Relaxed structures from a DFT study of these cases:
- the reaction AlCl3* + TMEDA(g) → AlCl3(TMEDA)* (TMEDA = tetramethylethylenediamine) at a top Al atom (originally bonded to 3 O) on bare amorphous Al2O3
- the reaction AlCl3(TMEDA)* + 3 H* (on O) → Al vacancy holding 3 H + AlCl3(TMEDA)(g) (TMEDA = tetramethylethylenediamine) at a top Al atom (originally bonded to 3 O) on bare amorphous Al2O3
- the reaction Al* + 3 HCl(g) + TMEDA(g) → Al vacancy holding 3 H + AlCl3(TMEDA)(g) (TMEDA = tetramethylethylenediamine) at a top Al atom (originally bonded to 3 O) on bare amorphous Al2O3
- a top Al atom (originally bonded to 3 O) carrying 3 Cl (the surface has 3 H on its O atoms) on bare amorphous Al2O3
- a top Al atom (originally bonded to 3 O) carrying 3 Cl and 1 TMEDA (the surface has 3 H on its O atoms; TMEDA = tetramethylethylenediamine) on bare amorphous Al2O3

They can include metastable forms and reference structures, such as a clean host or a free molecule. Learned potentials proposed many of the starting structures, and made any amorphous part.

A slab (Al36C6Cl3H25N2O57), relaxed in r2SCAN+rVV10 with the first 52 atoms held:
129
Lattice="10.3634 0 0 -0.0736 10.699 0 0 0 30" pbc="T T F"
H 0.559 4.656 6
H 9.607 0.713 6.199
H 5.632 10.403 6.731
O 0.467 5.129 6.829
O 9.748 10.666 6.761
H 9.216 6.821 7.071
O 5.081 10.394 7.52
H 5.85 3.325 7.611
H 1.074 0.032 7.696
O 8.667 6.339 7.703
O 9.895 2.857 7.856
O 7.309 9.059 7.923
O 7.394 1.112 8.008
O 5.21 2.731 8.013
O 2.407 3.369 8.13
Al 9.449 4.684 8.081
Al 1.776 5.05 8.104
O 2.843 6.349 8.106
Al 8.641 10.293 8.097
O 1.708 0.529 8.281
Al 1.059 2.227 8.485
Al 5.694 1.061 8.626
O 7.882 4.029 8.639
O 9.609 8.793 8.656
Al 8.473 2.212 8.85
Al 5.698 9.097 8.78
Al 8.071 7.672 8.858
O 3.776 9.044 9.201
Al 3.864 3.176 9.336
O 0.419 4.942 9.326
O 9.387 0.712 9.424
Al 3.141 7.388 9.432
O 4.031 1.361 9.509
O 6.329 7.542 9.528
Al 2.936 10.63 9.5
O 5.972 10.427 9.972
Al 6.879 4.149 10.114
O 0.801 2.328 10.245
O 5.134 4.168 10.174
Al 10.305 8.272 10.16
O 1.593 7.613 10.329
O 9.011 7.104 10.36
O 7.605 2.534 10.503
O 2.728 4.054 10.619
Al 0.226 0.58 10.739
O 4.096 6.629 10.674
Al 0.954 4.024 10.781
O 1.936 10.629 10.955
O 7.274 5.504 11.122
Al 5.875 6.843 11.183
O 9.971 9.604 11.252
Al 4.009 4.947 11.604
Al 5.825 10.198 11.726
O 10.043 4.584 11.821
Al 8.906 6.048 11.771
Al 8.171 1.884 12.013
Al 1.794 7.158 12.055
O 9.823 1.311 12.193
O 6.195 8.439 12.161
O 0.042 7.326 12.524
O 7.115 0.559 12.563
O 5.258 5.86 12.564
O 2.422 5.634 12.682
Al 2.419 10.295 12.69
O 4.308 10.543 12.668
Al 9.929 9.007 12.916
O 4.551 3.447 13.033
O 2.616 8.422 12.954
O 2.141 1.37 13.33
O 8.147 3.099 13.307
Al 9.643 4.238 13.51
O 8.474 5.69 13.511
O 0.78 10.075 13.578
Al 0.356 1.115 13.764
Al 6.812 8.394 13.842
O 8.394 9.141 13.756
Al 3.285 2.546 13.855
Al 7.691 0.125 14.301
Al 5.833 2.875 14.338
Al 5.214 5.85 14.252
H 0.017 6.233 14.31
O 0.058 2.838 14.391
O 0.378 5.342 14.42
Al 2.15 5.569 14.521
Al 4.609 10.65 14.486
Al 2.855 8.122 14.717
O 6.171 9.842 14.683
O 9.254 0.759 14.84
O 4.51 1.687 14.817
O 2.428 3.788 14.833
O 6.493 6.968 14.76
H 1.492 3.432 14.941
O 3.722 6.463 14.864
Al 8.669 2.44 14.979
O 6.126 4.513 15.001
O 7.024 1.751 15.074
Al 7.661 5.579 15.07
O 3.43 9.647 15.186
O 1.565 7.203 15.508
O 8.582 4.094 15.806
H 9.394 4.361 16.286
Cl 8.762 7.01 16.509
H 4.135 8.045 17.042
Al 0.862 7.211 17.163
Cl 0.542 9.394 17.23
Cl 0.88 4.922 17.376
H 3.753 5.781 17.458
H 3.06 9.299 17.685
C 3.605 8.392 17.925
N 2.672 7.332 18.386
C 3.485 6.092 18.466
H 4.347 8.582 18.709
H 2.93 5.288 18.936
H 8.364 6.175 19.03
H 4.396 6.302 19.036
H 8.732 8.543 19.083
H 9.697 5.05 19.325
N 10.224 7.094 19.362
C 9.264 6.002 19.616
C 2.213 7.714 19.745
H 1.927 8.766 19.7
H 10.229 9.184 19.733
C 9.549 8.341 19.773
H 1.302 5.809 20.138
C 1.05 6.868 20.204
H 3.052 7.621 20.446
H 9.004 5.98 20.682
H 9.154 8.225 20.791
H 0.82 7.089 21.256

A slab (Al36C6Cl3H25N2O57), relaxed in r2SCAN+rVV10 with the first 52 atoms held:
129
Lattice="10.3634 0 0 -0.0736 10.699 0 0 0 30" pbc="T T F"
H 0.559 4.656 6
H 9.607 0.713 6.199
H 5.632 10.403 6.731
O 0.467 5.129 6.829
O 9.748 10.666 6.761
H 9.216 6.821 7.071
O 5.081 10.394 7.52
H 5.85 3.325 7.611
H 1.074 0.032 7.696
O 8.667 6.339 7.703
O 9.895 2.857 7.856
O 7.309 9.059 7.923
O 7.394 1.112 8.008
O 5.21 2.731 8.013
O 2.407 3.369 8.13
Al 9.449 4.684 8.081
Al 1.776 5.05 8.104
O 2.843 6.349 8.106
Al 8.641 10.293 8.097
O 1.708 0.529 8.281
Al 1.059 2.227 8.485
Al 5.694 1.061 8.626
O 7.882 4.029 8.639
O 9.609 8.793 8.656
Al 8.473 2.212 8.85
Al 5.698 9.097 8.78
Al 8.071 7.672 8.858
O 3.776 9.044 9.201
Al 3.864 3.176 9.336
O 0.419 4.942 9.326
O 9.387 0.712 9.424
Al 3.141 7.388 9.432
O 4.031 1.361 9.509
O 6.329 7.542 9.528
Al 2.936 10.63 9.5
O 5.972 10.427 9.972
Al 6.879 4.149 10.114
O 0.801 2.328 10.245
O 5.134 4.168 10.174
Al 10.305 8.272 10.16
O 1.593 7.613 10.329
O 9.011 7.104 10.36
O 7.605 2.534 10.503
O 2.728 4.054 10.619
Al 0.226 0.58 10.739
O 4.096 6.629 10.674
Al 0.954 4.024 10.781
O 1.936 10.629 10.955
O 7.274 5.504 11.122
Al 5.875 6.843 11.183
O 9.971 9.604 11.252
Al 4.009 4.947 11.604
Al 5.868 10.117 11.676
Al 8.955 6.037 11.782
Al 8.126 1.814 11.979
O 10.167 4.676 11.992
Al 1.853 7.149 12.057
O 9.8 1.346 12.198
O 6.243 8.397 12.156
O 7.257 0.357 12.45
O 0.126 7.324 12.461
O 2.514 5.621 12.643
O 5.232 5.922 12.636
O 4.378 10.525 12.576
O 4.525 3.433 12.695
Al 2.472 10.364 12.678
Al 10.091 8.972 12.888
O 2.563 8.494 12.975
O 2.287 1.411 13.35
O 7.559 2.789 13.397
O 8.55 5.883 13.548
O 0.773 10.21 13.556
Al 0.478 1.284 13.724
O 8.541 8.989 13.707
Al 5.881 3.208 13.815
Al 6.894 8.342 13.811
Al 3.443 2.599 13.862
Al 10.037 4.817 13.939
O 0.094 3.021 14.107
Al 7.902 10.597 14.066
Al 4.901 0.026 14.331
Al 5.114 6.03 14.344
Al 2.389 5.37 14.434
O 4.988 1.782 14.534
O 6.373 9.905 14.606
Al 8.829 2.716 14.719
Al 2.82 8.331 14.748
O 9.056 1.004 14.795
O 0.79 5.797 14.823
O 6.468 7.053 14.844
O 3.031 3.877 14.901
O 6.059 4.605 14.885
O 3.571 6.686 14.922
Al 7.62 5.58 15.057
O 3.645 9.774 15.094
O 8.725 4.246 15.441
H 0.968 7.336 15.691
O 1.391 8.226 15.832
Cl 1.255 0.486 16.607
O 8.172 6.388 16.651
H 8.227 7.377 16.737
Cl 8.874 9.255 16.833
H 9.015 6.068 17.026
H 3.877 10.234 17.141
H 3.954 7.917 17.182
Al 0.777 9.098 17.388
Cl 0.394 6.956 18.249
H 2.89 6.963 18.238
C 3.52 7.845 18.176
C 3.641 10.212 18.201
H 3.244 0.456 18.458
N 2.725 9.067 18.452
H 8.944 0.444 18.73
H 0.134 1.287 18.73
H 4.552 10.071 18.793
H 4.342 7.776 18.898
C 9.873 0.587 19.276
N 0.127 9.981 19.394
H 8.725 8.847 19.538
H 1.867 0.441 19.883
C 2.355 9.067 19.888
H 1.92 8.094 20.119
C 9.584 9.094 20.158
C 1.371 10.177 20.17
H 9.655 0.974 20.278
H 10.088 8.172 20.426
H 3.259 9.196 20.497
H 9.253 9.616 21.064
H 1.144 10.226 21.242

A slab (Al36C6Cl3H25N2O57), relaxed in r2SCAN+rVV10 with the first 52 atoms held:
129
Lattice="10.3634 0 0 -0.0736 10.699 0 0 0 30" pbc="T T F"
H 0.559 4.656 6
H 9.607 0.713 6.199
H 5.632 10.403 6.731
O 0.467 5.129 6.829
O 9.748 10.666 6.761
H 9.216 6.821 7.071
O 5.081 10.394 7.52
H 5.85 3.325 7.611
H 1.074 0.032 7.696
O 8.667 6.339 7.703
O 9.895 2.857 7.856
O 7.309 9.059 7.923
O 7.394 1.112 8.008
O 5.21 2.731 8.013
O 2.407 3.369 8.13
Al 9.449 4.684 8.081
Al 1.776 5.05 8.104
O 2.843 6.349 8.106
Al 8.641 10.293 8.097
O 1.708 0.529 8.281
Al 1.059 2.227 8.485
Al 5.694 1.061 8.626
O 7.882 4.029 8.639
O 9.609 8.793 8.656
Al 8.473 2.212 8.85
Al 5.698 9.097 8.78
Al 8.071 7.672 8.858
O 3.776 9.044 9.201
Al 3.864 3.176 9.336
O 0.419 4.942 9.326
O 9.387 0.712 9.424
Al 3.141 7.388 9.432
O 4.031 1.361 9.509
O 6.329 7.542 9.528
Al 2.936 10.63 9.5
O 5.972 10.427 9.972
Al 6.879 4.149 10.114
O 0.801 2.328 10.245
O 5.134 4.168 10.174
Al 10.305 8.272 10.16
O 1.593 7.613 10.329
O 9.011 7.104 10.36
O 7.605 2.534 10.503
O 2.728 4.054 10.619
Al 0.226 0.58 10.739
O 4.096 6.629 10.674
Al 0.954 4.024 10.781
O 1.936 10.629 10.955
O 7.274 5.504 11.122
Al 5.875 6.843 11.183
O 9.971 9.604 11.252
Al 4.009 4.947 11.604
Al 5.874 10.117 11.672
Al 8.955 6.042 11.786
Al 8.117 1.814 11.981
O 10.165 4.676 11.994
Al 1.838 7.141 12.054
O 9.792 1.35 12.189
O 6.248 8.398 12.153
O 7.258 0.356 12.459
O 0.11 7.324 12.46
O 4.384 10.533 12.549
O 2.512 5.619 12.639
O 5.23 5.923 12.636
O 4.527 3.436 12.688
Al 2.482 10.358 12.702
Al 10.088 8.978 12.892
O 2.532 8.482 12.972
O 2.278 1.425 13.339
O 7.56 2.783 13.407
O 8.542 5.886 13.552
O 0.764 10.221 13.573
Al 0.474 1.298 13.687
O 8.538 8.997 13.717
Al 5.88 3.213 13.812
Al 6.894 8.344 13.808
Al 3.442 2.605 13.854
Al 10.026 4.815 13.941
O 0.091 3.017 14.109
Al 7.895 10.601 14.084
Al 4.89 0.038 14.307
Al 5.11 6.037 14.342
Al 2.395 5.374 14.425
O 4.986 1.789 14.525
O 6.355 9.904 14.608
Al 8.83 2.711 14.732
O 9.062 0.999 14.816
O 0.792 5.791 14.81
O 6.462 7.058 14.838
Al 2.786 8.339 14.751
O 3.04 3.885 14.896
O 6.053 4.608 14.883
O 3.57 6.7 14.922
O 3.542 9.846 14.981
Al 7.608 5.578 15.061
O 8.728 4.251 15.435
H 0.987 7.23 15.656
O 1.397 8.122 15.871
O 8.06 6.349 16.694
H 8.11 7.338 16.77
Cl 8.897 9.181 16.874
Cl 1.359 0.237 16.956
H 8.905 6.051 17.095
H 4.226 8.575 17.064
Al 0.764 8.823 17.493
H 3.648 10.198 17.473
C 3.916 9.228 17.877
H 3.23 6.656 18.013
Cl 0.304 6.645 18.154
N 2.757 8.629 18.579
H 4.757 9.315 18.576
C 3.174 7.249 18.924
H 9.521 0.478 18.95
H 4.161 7.284 19.401
H 0.812 0.779 19.454
H 8.399 9.093 19.477
H 2.589 10.467 19.543
H 2.459 6.776 19.587
N 0.104 9.452 19.574
C 10.282 0.207 19.679
C 2.551 9.412 19.818
H 9.362 7.704 20.004
C 9.248 8.781 20.08
C 1.227 9.08 20.46
H 3.374 9.216 20.518
H 1.154 8.008 20.648
H 9.93 0.438 20.691
H 9.083 9.071 21.124
H 1.132 9.596 21.424

A slab (Al36C6Cl3H25N2O57), relaxed in r2SCAN+rVV10 with the first 52 atoms held:
129
Lattice="10.3634 0 0 -0.0736 10.699 0 0 0 30" pbc="T T F"
H 0.559 4.656 6
H 9.607 0.713 6.199
H 5.632 10.403 6.731
O 0.467 5.129 6.829
O 9.748 10.666 6.761
H 9.216 6.821 7.071
O 5.081 10.394 7.52
H 5.85 3.325 7.611
H 1.074 0.032 7.696
O 8.667 6.339 7.703
O 9.895 2.857 7.856
O 7.309 9.059 7.923
O 7.394 1.112 8.008
O 5.21 2.731 8.013
O 2.407 3.369 8.13
Al 9.449 4.684 8.081
Al 1.776 5.05 8.104
O 2.843 6.349 8.106
Al 8.641 10.293 8.097
O 1.708 0.529 8.281
Al 1.059 2.227 8.485
Al 5.694 1.061 8.626
O 7.882 4.029 8.639
O 9.609 8.793 8.656
Al 8.473 2.212 8.85
Al 5.698 9.097 8.78
Al 8.071 7.672 8.858
O 3.776 9.044 9.201
Al 3.864 3.176 9.336
O 0.419 4.942 9.326
O 9.387 0.712 9.424
Al 3.141 7.388 9.432
O 4.031 1.361 9.509
O 6.329 7.542 9.528
Al 2.936 10.63 9.5
O 5.972 10.427 9.972
Al 6.879 4.149 10.114
O 0.801 2.328 10.245
O 5.134 4.168 10.174
Al 10.305 8.272 10.16
O 1.593 7.613 10.329
O 9.011 7.104 10.36
O 7.605 2.534 10.503
O 2.728 4.054 10.619
Al 0.226 0.58 10.739
O 4.096 6.629 10.674
Al 0.954 4.024 10.781
O 1.936 10.629 10.955
O 7.274 5.504 11.122
Al 5.875 6.843 11.183
O 9.971 9.604 11.252
Al 4.009 4.947 11.604
Al 5.878 10.115 11.676
Al 8.936 6.054 11.788
Al 8.116 1.839 12.004
O 10.113 4.635 12
Al 1.893 7.167 12.042
O 6.263 8.399 12.148
O 9.8 1.382 12.156
O 7.303 0.329 12.393
O 0.173 7.318 12.474
O 2.485 5.603 12.63
O 5.216 5.931 12.629
O 4.401 10.548 12.595
O 4.537 3.457 12.748
Al 2.498 10.363 12.672
O 2.641 8.497 12.936
Al 10.12 8.961 12.9
O 2.274 1.415 13.333
O 7.543 2.661 13.519
O 8.514 5.986 13.529
O 0.81 10.209 13.55
Al 0.438 1.287 13.654
O 8.579 8.986 13.745
Al 6.929 8.343 13.801
Al 3.443 2.581 13.853
Al 5.893 3.21 13.901
Al 9.866 4.71 13.896
Al 7.927 10.609 14.006
O 0.076 2.97 14.202
Al 5.132 6.052 14.339
Al 4.906 0.014 14.366
Al 2.411 5.321 14.39
O 4.947 1.78 14.584
O 6.407 9.936 14.586
O 9.201 0.899 14.714
Al 2.819 8.309 14.732
O 0.742 5.643 14.806
O 6.409 7.118 14.846
O 2.905 3.797 14.925
O 6.052 4.642 14.914
O 3.542 6.634 14.904
Al 8.816 2.613 14.956
H 0.623 6.587 15.129
O 3.616 9.776 15.112
Al 7.64 5.7 15.163
O 8.708 4.292 15.262
O 1.278 8.012 15.508
H 0.725 8.691 15.908
H 1.719 1.889 16.191
H 1.658 0.112 16.423
O 8.238 6.396 16.649
H 3.15 1.005 16.749
C 2.061 1.047 16.797
H 0.743 3.684 16.841
H 7.886 7.24 16.934
Cl 8.106 2.144 17.203
H 9.642 4.578 17.264
Cl 9.627 10.042 17.455
C 0.233 4.224 17.638
H 2.56 3.115 17.856
H 0.84 5.095 17.909
N 1.632 1.251 18.207
Al 9.925 1.339 18.399
C 2.274 2.507 18.715
H 1.552 9.892 18.687
N 0.018 3.368 18.841
H 3.204 0.004 18.869
C 2.125 0.101 19.014
H 8.442 4.118 19.158
H 3.185 2.259 19.26
C 1.29 3.242 19.589
C 9.386 4.061 19.694
H 1.671 4.235 19.851
H 9.735 5.078 19.895
H 1.901 0.274 20.065
Cl 9.384 0.857 20.422
H 1.084 2.693 20.51
H 9.258 3.514 20.623

A slab (Al36C6Cl3H25N2O57), relaxed in r2SCAN+rVV10 with the first 52 atoms held:
129
Lattice="10.3634 0 0 -0.0736 10.699 0 0 0 30" pbc="T T F"
H 0.559 4.656 6
H 9.607 0.713 6.199
H 5.632 10.403 6.731
O 0.467 5.129 6.829
O 9.748 10.666 6.761
H 9.216 6.821 7.071
O 5.081 10.394 7.52
H 5.85 3.325 7.611
H 1.074 0.032 7.696
O 8.667 6.339 7.703
O 9.895 2.857 7.856
O 7.309 9.059 7.923
O 7.394 1.112 8.008
O 5.21 2.731 8.013
O 2.407 3.369 8.13
Al 9.449 4.684 8.081
Al 1.776 5.05 8.104
O 2.843 6.349 8.106
Al 8.641 10.293 8.097
O 1.708 0.529 8.281
Al 1.059 2.227 8.485
Al 5.694 1.061 8.626
O 7.882 4.029 8.639
O 9.609 8.793 8.656
Al 8.473 2.212 8.85
Al 5.698 9.097 8.78
Al 8.071 7.672 8.858
O 3.776 9.044 9.201
Al 3.864 3.176 9.336
O 0.419 4.942 9.326
O 9.387 0.712 9.424
Al 3.141 7.388 9.432
O 4.031 1.361 9.509
O 6.329 7.542 9.528
Al 2.936 10.63 9.5
O 5.972 10.427 9.972
Al 6.879 4.149 10.114
O 0.801 2.328 10.245
O 5.134 4.168 10.174
Al 10.305 8.272 10.16
O 1.593 7.613 10.329
O 9.011 7.104 10.36
O 7.605 2.534 10.503
O 2.728 4.054 10.619
Al 0.226 0.58 10.739
O 4.096 6.629 10.674
Al 0.954 4.024 10.781
O 1.936 10.629 10.955
O 7.274 5.504 11.122
Al 5.875 6.843 11.183
O 9.971 9.604 11.252
Al 4.009 4.947 11.604
Al 5.916 10.144 11.717
Al 8.934 6.015 11.797
O 10.104 4.559 11.945
Al 8.103 1.886 12.048
Al 1.755 7.198 12.044
O 9.801 1.354 12.208
O 6.278 8.395 12.185
O 2.353 5.656 12.473
O 0.013 7.311 12.493
O 7.224 0.421 12.611
O 5.289 5.845 12.559
O 4.373 10.488 12.607
Al 2.469 10.28 12.673
O 2.653 8.424 12.91
Al 9.964 8.99 12.905
O 7.565 3.035 13.224
O 3.867 3.946 13.246
O 2.223 1.353 13.441
O 0.82 10.085 13.511
Al 0.393 1.141 13.732
Al 9.977 4.466 13.739
O 8.63 5.631 13.663
Al 6.887 8.34 13.872
O 8.498 9.052 13.866
Al 3.364 2.489 14.052
Al 2.58 5.073 14.134
Al 5.198 5.786 14.248
Al 7.871 0.067 14.381
Al 6.353 2.748 14.433
O 10.319 2.864 14.388
Al 4.752 10.586 14.386
O 4.861 1.697 14.529
O 0.867 5.38 14.609
Al 2.869 8.112 14.674
O 6.29 9.801 14.715
O 3.624 6.414 14.803
O 6.532 6.879 14.754
O 9.48 0.65 14.932
H 0.77 6.323 14.944
O 6.08 4.433 15.027
Al 7.639 5.432 15.104
O 3.55 9.628 15.124
O 2.671 3.591 15.289
O 7.32 1.602 15.368
O 1.333 7.75 15.443
Al 8.976 2.302 15.504
H 0.758 8.505 15.588
H 1.939 3.514 15.916
O 8.556 4.068 15.95
H 5.809 2.998 16.964
Cl 8.391 6.603 17.089
H 5.634 5.235 17.248
Cl 0.848 4.742 17.565
Al 8.997 4.432 17.672
Cl 9.396 2.081 17.822
H 6.817 1.96 17.981
C 6.143 2.81 17.976
C 5.855 5.133 18.307
N 6.823 4.022 18.492
H 5.262 2.599 18.594
H 6.253 6.077 18.666
H 4.924 4.894 18.833
H 0.499 6.206 19.606
H 9.278 6.99 19.559
N 9.227 4.893 19.819
H 0.663 3.812 19.95
C 7.038 3.814 19.935
C 9.868 6.213 20.04
H 7.513 2.839 20.062
H 7.452 5.884 20.302
H 9.599 2.899 20.446
H 6.075 3.785 20.46
C 10.079 3.873 20.479
C 7.907 4.911 20.487
H 9.926 6.407 21.116
H 10.244 4.165 21.522
H 8.035 4.808 21.571

A slab (Al36C6Cl3H25N2O57), relaxed in r2SCAN+rVV10 with the first 52 atoms held:
129
Lattice="10.3634 0 0 -0.0736 10.699 0 0 0 30" pbc="T T F"
H 0.559 4.656 6
H 9.607 0.713 6.199
H 5.632 10.403 6.731
O 0.467 5.129 6.829
O 9.748 10.666 6.761
H 9.216 6.821 7.071
O 5.081 10.394 7.52
H 5.85 3.325 7.611
H 1.074 0.032 7.696
O 8.667 6.339 7.703
O 9.895 2.857 7.856
O 7.309 9.059 7.923
O 7.394 1.112 8.008
O 5.21 2.731 8.013
O 2.407 3.369 8.13
Al 9.449 4.684 8.081
Al 1.776 5.05 8.104
O 2.843 6.349 8.106
Al 8.641 10.293 8.097
O 1.708 0.529 8.281
Al 1.059 2.227 8.485
Al 5.694 1.061 8.626
O 7.882 4.029 8.639
O 9.609 8.793 8.656
Al 8.473 2.212 8.85
Al 5.698 9.097 8.78
Al 8.071 7.672 8.858
O 3.776 9.044 9.201
Al 3.864 3.176 9.336
O 0.419 4.942 9.326
O 9.387 0.712 9.424
Al 3.141 7.388 9.432
O 4.031 1.361 9.509
O 6.329 7.542 9.528
Al 2.936 10.63 9.5
O 5.972 10.427 9.972
Al 6.879 4.149 10.114
O 0.801 2.328 10.245
O 5.134 4.168 10.174
Al 10.305 8.272 10.16
O 1.593 7.613 10.329
O 9.011 7.104 10.36
O 7.605 2.534 10.503
O 2.728 4.054 10.619
Al 0.226 0.58 10.739
O 4.096 6.629 10.674
Al 0.954 4.024 10.781
O 1.936 10.629 10.955
O 7.274 5.504 11.122
Al 5.875 6.843 11.183
O 9.971 9.604 11.252
Al 4.009 4.947 11.604
Al 5.92 10.149 11.716
Al 8.935 6.017 11.783
O 10.103 4.566 11.938
Al 1.757 7.194 12.045
Al 8.114 1.887 12.055
O 9.808 1.356 12.187
O 6.277 8.401 12.175
O 2.318 5.639 12.498
O 0.023 7.318 12.494
O 7.22 0.432 12.617
O 5.287 5.839 12.554
O 4.381 10.491 12.607
Al 2.485 10.27 12.667
O 2.671 8.414 12.904
Al 9.967 8.993 12.908
O 7.644 2.99 13.315
O 3.879 3.973 13.287
O 2.256 1.349 13.423
O 0.837 10.086 13.497
O 8.618 5.657 13.6
Al 0.422 1.145 13.691
Al 9.962 4.482 13.735
Al 6.876 8.348 13.865
O 8.493 9.053 13.864
Al 3.387 2.488 14.05
Al 2.545 5.064 14.165
Al 5.167 5.751 14.246
O 0.021 2.874 14.322
Al 7.871 0.068 14.389
Al 4.753 10.589 14.387
O 4.888 1.702 14.534
Al 6.387 2.74 14.513
O 0.833 5.363 14.706
O 6.484 6.885 14.718
Al 2.874 8.107 14.671
O 6.292 9.811 14.717
O 3.602 6.398 14.81
O 9.483 0.67 14.858
O 6.106 4.438 15.048
Al 7.636 5.49 15.041
H 0.761 6.334 14.978
O 3.547 9.629 15.115
O 2.633 3.55 15.297
Al 9.021 2.324 15.42
O 1.332 7.745 15.423
O 7.352 1.611 15.47
H 0.756 8.488 15.615
H 1.83 3.351 15.788
O 8.636 4.122 15.838
Cl 8.626 6.737 16.735
H 6.342 3.509 17.391
Al 9.228 4.605 17.449
Cl 9.993 2.312 17.522
H 7.43 2.299 18.098
H 6.41 5.765 18.054
C 6.839 3.187 18.304
Cl 0.595 5.276 18.517
N 7.715 4.29 18.802
C 6.8 5.46 19.026
H 6.088 2.96 19.065
N 6.787 7.89 19.249
H 8.56 8.987 19.161
H 7.076 9.949 19.18
H 8.497 6.739 19.408
H 4.82 7.158 19.383
H 4.973 8.908 19.353
H 5.962 5.085 19.623
C 7.562 9.064 19.595
C 7.445 6.674 19.692
C 5.425 7.993 19.738
H 8.864 2.954 19.963
C 8.287 3.865 20.107
H 8.943 4.64 20.494
H 7.664 9.206 20.688
H 7.471 3.676 20.81
H 7.414 6.571 20.794
H 5.373 8.016 20.844

A slab (Al36C6Cl3H25N2O57), relaxed in r2SCAN+rVV10 with the first 52 atoms held:
129
Lattice="10.3634 0 0 -0.0736 10.699 0 0 0 30" pbc="T T F"
H 0.559 4.656 6
H 9.607 0.713 6.199
H 5.632 10.403 6.731
O 0.467 5.129 6.829
O 9.748 10.666 6.761
H 9.216 6.821 7.071
O 5.081 10.394 7.52
H 5.85 3.325 7.611
H 1.074 0.032 7.696
O 8.667 6.339 7.703
O 9.895 2.857 7.856
O 7.309 9.059 7.923
O 7.394 1.112 8.008
O 5.21 2.731 8.013
O 2.407 3.369 8.13
Al 9.449 4.684 8.081
Al 1.776 5.05 8.104
O 2.843 6.349 8.106
Al 8.641 10.293 8.097
O 1.708 0.529 8.281
Al 1.059 2.227 8.485
Al 5.694 1.061 8.626
O 7.882 4.029 8.639
O 9.609 8.793 8.656
Al 8.473 2.212 8.85
Al 5.698 9.097 8.78
Al 8.071 7.672 8.858
O 3.776 9.044 9.201
Al 3.864 3.176 9.336
O 0.419 4.942 9.326
O 9.387 0.712 9.424
Al 3.141 7.388 9.432
O 4.031 1.361 9.509
O 6.329 7.542 9.528
Al 2.936 10.63 9.5
O 5.972 10.427 9.972
Al 6.879 4.149 10.114
O 0.801 2.328 10.245
O 5.134 4.168 10.174
Al 10.305 8.272 10.16
O 1.593 7.613 10.329
O 9.011 7.104 10.36
O 7.605 2.534 10.503
O 2.728 4.054 10.619
Al 0.226 0.58 10.739
O 4.096 6.629 10.674
Al 0.954 4.024 10.781
O 1.936 10.629 10.955
O 7.274 5.504 11.122
Al 5.875 6.843 11.183
O 9.971 9.604 11.252
Al 4.009 4.947 11.604
Al 5.946 10.154 11.717
Al 8.929 6.003 11.757
O 10.095 4.561 11.923
Al 8.121 1.897 12.053
Al 1.757 7.179 12.055
O 9.805 1.308 12.193
O 6.284 8.41 12.184
O 2.284 5.625 12.549
O 0.039 7.332 12.495
O 7.224 0.452 12.632
O 5.279 5.859 12.556
O 4.401 10.48 12.613
Al 2.512 10.271 12.66
O 2.68 8.401 12.934
Al 9.958 8.989 12.887
O 7.628 3.038 13.256
O 3.903 4 13.304
O 2.299 1.312 13.433
O 8.574 5.688 13.505
O 0.854 10.045 13.537
Al 0.44 1.138 13.693
Al 9.891 4.459 13.729
O 8.5 9.091 13.832
Al 6.891 8.36 13.877
Al 3.437 2.486 14.03
O 0.021 2.834 14.219
Al 2.445 5.06 14.242
Al 5.149 5.694 14.243
Al 7.934 0.102 14.404
Al 4.824 10.613 14.383
O 4.954 1.715 14.52
Al 6.454 2.769 14.52
O 6.45 6.897 14.728
Al 3.022 8.093 14.657
O 0.746 5.285 14.798
O 3.586 6.387 14.833
O 6.357 9.846 14.752
O 9.553 0.653 14.921
Al 7.664 5.532 14.982
O 6.17 4.453 15.059
H 0.995 9.02 15.116
O 3.672 9.603 15.141
O 2.686 3.501 15.289
O 7.471 1.703 15.484
Al 9.163 2.366 15.492
O 1.389 8.201 15.503
O 8.872 4.298 15.704
H 2.025 3.251 15.946
Cl 8.996 7.111 16.152
Al 10.296 5.255 16.45
H 1.127 8.136 16.503
H 0.208 10.278 17.075
Cl 0.123 2.465 17.3
Cl 1.873 5.514 17.465
H 2.48 9.66 17.554
H 9.238 9.355 17.756
H 7.437 5.702 17.915
C 10.261 9.68 17.933
N 0.788 8.524 18.087
H 7.959 4.041 18.271
H 2.827 8.16 18.433
C 2.148 9.012 18.367
C 8.003 5.076 18.604
N 9.413 5.519 18.647
H 8.681 7.494 18.558
H 10.287 10.323 18.824
C 9.402 6.937 19.149
C 0.365 7.692 19.239
H 2.181 9.577 19.309
H 9.981 3.646 19.428
H 1.177 7.002 19.457
H 7.546 5.156 19.598
C 10.08 4.696 19.683
H 0.773 4.938 19.734
H 0.277 8.369 20.105
H 8.999 6.885 20.169
H 9.607 4.879 20.655
